Relaxed structures: P63/mmc BN(0001) on P63/mmc GaS(0001)

9 cells of BN(0001) on 4 of GaS(0001), with [2-1-10] along [11-20]; the film is strained by −4.7% and −4.7% in the plane and −2.4% along its normal. The learned potential PET-MAD placed the film on the substrate, for up to three pairs of terminations. DFT then relaxed up to 6 Å on each side of the interface, with the rest of the substrate held and the rest of the film rigid, and the same atoms of each slab alone.

The interface (54 B, 24 Ga, 54 N and 24 S atoms), relaxed in r2SCAN+rVV10:
156
Lattice="7.1568 0 0 -3.5784 6.198 0 0 0 53.76" pbc="T T F"
S 0 2.069 7.107
S 3.578 2.069 7.107
S -1.789 5.168 7.107
S 1.789 5.168 7.107
Ga 1.789 1.036 8.188
Ga 5.368 1.036 8.188
Ga 0 4.135 8.188
Ga 3.578 4.135 8.188
Ga 1.791 1.032 10.633
Ga 5.37 1.032 10.633
Ga 0.002 4.131 10.633
Ga 3.58 4.131 10.633
S 0 2.066 11.71
S 3.578 2.066 11.71
S -1.789 5.165 11.71
S 1.789 5.165 11.71
S 1.789 1.033 14.861
S 5.368 1.033 14.861
S 0 4.132 14.861
S 3.578 4.132 14.861
Ga 0 2.066 15.934
Ga 3.578 2.066 15.934
Ga -1.789 5.165 15.934
Ga 1.789 5.165 15.934
Ga 0 2.066 18.371
Ga 3.578 2.066 18.371
Ga -1.789 5.165 18.371
Ga 1.789 5.165 18.371
S 1.789 1.033 19.445
S 5.368 1.033 19.445
S 0 4.132 19.445
S 3.578 4.132 19.445
S 0 2.066 22.596
S 3.578 2.066 22.596
S -1.789 5.165 22.596
S 1.789 5.165 22.596
Ga 1.789 1.034 23.669
Ga 5.368 1.034 23.661
Ga 0 4.131 23.666
Ga 3.578 4.131 23.666
Ga 1.789 1.034 26.107
Ga 5.367 1.035 26.09
Ga 0 4.129 26.101
Ga 3.578 4.128 26.1
S -0.006 2.062 27.174
S 3.584 2.063 27.174
S -1.79 5.161 27.165
S 1.789 5.171 27.161
N 1.792 1.786 30.223
B 1.792 3.167 30.201
N 0.591 3.853 30.191
N 2.994 3.854 30.21
B -1.785 5.233 30.334
N -0.587 5.926 30.348
B 0.599 1.108 30.444
B 2.987 1.108 30.436
B 0.605 5.231 30.388
B 2.981 5.23 30.408
N -2.983 5.925 30.38
B -0.585 3.165 30.476
B 4.171 3.165 30.487
N -1.785 3.854 30.47
N 1.791 5.911 30.63
N -0.575 1.798 30.741
N 4.159 1.796 30.744
B 5.371 1.101 30.767
N 1.768 3.065 33.48
B 0.573 3.76 33.616
B 2.961 3.758 33.646
N -1.812 5.136 33.635
N 0.576 5.146 33.571
N 2.959 5.144 33.639
B 1.767 1.698 33.708
B -3.004 5.83 33.726
B -0.618 5.831 33.68
B 1.766 5.836 33.738
N 0.576 1.01 33.846
N 2.962 1.009 33.804
B -1.812 3.768 33.846
N -0.606 3.085 33.916
N 4.141 3.084 33.937
N 5.345 0.996 34.043
B -0.617 1.699 33.966
B 4.151 1.698 33.952
B 0.577 1.014 37.07
B 2.963 1.014 37.07
B 5.349 1.014 37.07
N -0.615 1.702 37.07
N 1.77 1.702 37.07
N 4.156 1.702 37.07
B -0.615 3.079 37.07
B 1.77 3.079 37.07
B 4.156 3.079 37.07
N -1.808 3.768 37.07
N 0.578 3.768 37.07
N 2.963 3.768 37.07
B -1.808 5.145 37.07
B 0.577 5.145 37.07
B 2.963 5.145 37.07
N -3.001 5.834 37.07
N -0.615 5.834 37.07
N 1.77 5.834 37.07
N 0.585 1.016 40.233
N 2.971 1.016 40.233
N 5.356 1.016 40.233
B -0.608 1.705 40.232
B 1.777 1.705 40.232
B 4.163 1.705 40.232
N -0.608 3.082 40.233
N 1.778 3.082 40.233
N 4.163 3.082 40.233
B -1.801 3.771 40.232
B 0.585 3.771 40.232
B 2.97 3.771 40.232
N -1.8 5.148 40.233
N 0.585 5.148 40.233
N 2.971 5.148 40.233
B -2.994 5.837 40.232
B -0.608 5.837 40.232
B 1.777 5.837 40.232
B 0.564 1.002 43.465
B 2.95 1.002 43.465
B 5.336 1.002 43.465
N -0.628 1.69 43.466
N 1.757 1.69 43.466
N 4.143 1.69 43.466
B -0.628 3.068 43.465
B 1.757 3.068 43.465
B 4.143 3.068 43.465
N -1.821 3.756 43.466
N 0.564 3.756 43.466
N 2.95 3.756 43.466
B -1.821 5.134 43.465
B 0.564 5.134 43.465
B 2.95 5.134 43.465
N -3.014 5.822 43.466
N -0.628 5.822 43.466
N 1.757 5.822 43.466
N 0.58 1.021 46.72
N 2.965 1.021 46.72
N 5.351 1.021 46.72
B -0.613 1.71 46.727
B 1.772 1.71 46.727
B 4.158 1.71 46.727
N -0.613 3.087 46.72
N 1.772 3.087 46.72
N 4.158 3.087 46.72
B -1.806 3.776 46.727
B 0.579 3.776 46.727
B 2.965 3.776 46.727
N -1.806 5.153 46.72
N 0.579 5.153 46.72
N 2.965 5.153 46.72
B -2.999 5.842 46.727
B -0.613 5.842 46.727
B 1.772 5.842 46.727

The strained slab of P63/mmc BN(0001) alone (54 B and 54 N atoms), relaxed in r2SCAN+rVV10:
108
Lattice="7.1568 0 0 -3.5784 6.198 0 0 0 30.24" pbc="T T F"
N 2.207 1.964 6.82
N 1.014 4.032 6.829
N -0.174 6.099 6.847
B 3.414 1.286 6.941
B 2.223 3.351 6.894
B 1.03 5.417 6.95
N 3.416 4.04 7.11
B 1.04 1.292 7.191
N 4.598 1.969 7.22
B -0.152 3.357 7.196
B -1.345 5.423 7.187
N 2.212 6.099 7.234
B 5.801 1.285 7.345
B 4.61 3.355 7.285
B 3.419 5.417 7.29
N -0.146 1.984 7.412
N -1.341 4.05 7.398
N -2.533 6.114 7.393
N 2.965 1.036 10.188
N 1.771 3.102 10.171
N 0.579 5.169 10.198
B 2.971 3.795 10.337
B 1.773 1.726 10.361
B 4.163 1.727 10.359
B 0.581 3.792 10.368
B -0.612 5.859 10.377
B 1.777 5.861 10.366
N 5.356 1.04 10.527
N 4.167 3.108 10.48
N 2.974 5.173 10.488
N 0.605 1.052 10.702
B -0.603 1.732 10.677
N -0.588 3.117 10.707
B -1.795 3.798 10.663
N -1.782 5.183 10.705
B -2.988 5.864 10.663
B 0.578 1.048 13.78
B 2.963 1.048 13.78
B 5.349 1.048 13.78
N -0.615 1.736 13.78
N 1.771 1.736 13.78
N 4.156 1.736 13.78
B -0.615 3.113 13.78
B 1.77 3.113 13.78
B 4.156 3.113 13.78
N -1.808 3.802 13.78
N 0.578 3.802 13.78
N 2.963 3.802 13.78
B -1.808 5.179 13.78
B 0.578 5.179 13.78
B 2.963 5.179 13.78
N -3.001 5.868 13.78
N -0.615 5.868 13.78
N 1.771 5.868 13.78
N 0.585 1.05 16.943
N 2.971 1.05 16.943
N 5.356 1.05 16.943
B -0.608 1.739 16.942
B 1.778 1.739 16.942
B 4.163 1.739 16.942
N -0.608 3.116 16.943
N 1.778 3.116 16.943
N 4.164 3.116 16.943
B -1.801 3.805 16.942
B 0.585 3.805 16.942
B 2.97 3.805 16.942
N -1.8 5.182 16.943
N 0.585 5.182 16.943
N 2.971 5.182 16.943
B -2.994 5.871 16.942
B -0.608 5.871 16.942
B 1.778 5.871 16.942
B 0.565 1.036 20.175
B 2.95 1.036 20.175
B 5.336 1.036 20.175
N -0.628 1.724 20.176
N 1.758 1.724 20.176
N 4.143 1.724 20.176
B -0.628 3.102 20.175
B 1.757 3.102 20.175
B 4.143 3.102 20.175
N -1.821 3.79 20.176
N 0.565 3.79 20.176
N 2.95 3.79 20.176
B -1.821 5.168 20.175
B 0.565 5.168 20.175
B 2.95 5.168 20.175
N -3.014 5.856 20.176
N -0.628 5.856 20.176
N 1.757 5.856 20.176
N 0.58 1.055 23.43
N 2.965 1.055 23.43
N 5.351 1.055 23.43
B -0.613 1.744 23.437
B 1.772 1.744 23.437
B 4.158 1.744 23.437
N -0.613 3.121 23.43
N 1.773 3.121 23.43
N 4.158 3.121 23.43
B -1.806 3.81 23.437
B 0.58 3.81 23.437
B 2.965 3.81 23.437
N -1.806 5.187 23.43
N 0.58 5.187 23.43
N 2.965 5.187 23.43
B -2.999 5.876 23.437
B -0.613 5.876 23.437
B 1.772 5.876 23.437
